Relaxed surfaces of Ta2O5 (Pbam)

Miller indices refer to the conventional cell with roughly a = 6.2 Å, b = 7.3 Å, c = 3.8 Å. A slab's termination, or an adsorbate's site, needn't be the most stable one. Unless it was free, the lattice is the bulk crystal's, which may come from another functional.

A (010) slab (10 O and 4 Ta atoms), relaxed in RPBE:
14
Lattice="3.8408 0 0 0 6.3028 0 0 0 20.8795" pbc="T T F"
O 1.92 4.593 7.265
O 0 2.511 7.476
Ta 0 4.435 7.827
O 0 6.284 8.437
Ta 0 1.684 9.206
O 1.92 1.819 9.57
O 0 3.886 9.633
O 0 0.735 11.247
O 1.92 4.97 11.31
Ta 0 4.836 11.673
O 0 3.133 12.442
Ta 0 1.283 13.052
O 0 5.662 13.403
O 1.92 1.441 13.614

A (010) slab with H added as an adsorbate (1 H, 20 O and 8 Ta atoms, net moment 1 μB), relaxed in RPBE with the first 14 atoms held:
29
Lattice="3.8408 6.3028 0 -3.8408 6.3028 0 0 0 20.8795" pbc="T T F"
O -1.92 4.593 6.015
O 1.92 4.593 6.015
O 0 2.511 6.226
O 0 8.814 6.226
Ta 0 4.435 6.577
Ta 0 10.738 6.577
O 0 6.284 7.187
O 0 12.587 7.187
Ta 0 1.684 7.956
Ta 0 7.987 7.956
O -1.92 8.122 8.32
O 1.92 8.122 8.32
O 0 3.886 8.383
O 0 10.189 8.383
O 0.007 0.689 10.02
O -0.001 7.04 10.001
O -1.93 4.98 10.135
O 1.921 4.98 10.084
Ta -0.002 11.044 10.297
Ta 0.006 4.91 10.441
O -0.003 3.139 11.191
O -0.036 9.421 11.222
Ta -0.002 1.355 11.765
Ta -0.001 7.57 11.83
O 0.057 5.612 12.221
O -0.09 11.897 12.275
O -1.952 7.678 12.37
O 1.935 7.724 12.376
H 2.981 5.264 12.766

A (010) slab with H added as an adsorbate (1 H, 20 O and 8 Ta atoms, net moment 1 μB), relaxed in RPBE with the first 14 atoms held:
29
Lattice="3.8408 6.3028 0 -3.8408 6.3028 0 0 0 20.8795" pbc="T T F"
O -1.92 4.593 6.015
O 1.92 4.593 6.015
O 0 2.511 6.226
O 0 8.814 6.226
Ta 0 4.435 6.577
Ta 0 10.738 6.577
O 0 6.284 7.187
O 0 12.587 7.187
Ta 0 1.684 7.956
Ta 0 7.987 7.956
O -1.92 8.122 8.32
O 1.92 8.122 8.32
O 0 3.886 8.383
O 0 10.189 8.383
O -0.002 0.822 10.028
O -0.004 7.03 9.974
O -1.928 4.944 10.088
O 1.932 4.954 10.078
Ta 0.001 4.981 10.366
Ta -0.001 11.012 10.41
O -0.005 9.372 11.221
O 0.027 3.223 11.518
Ta -0.008 1.145 11.838
Ta -0.01 7.49 11.852
O 0.017 5.569 12.25
O 0 11.884 12.18
H 0.061 3.719 12.368
O -1.926 7.662 12.392
O 1.928 7.675 12.383
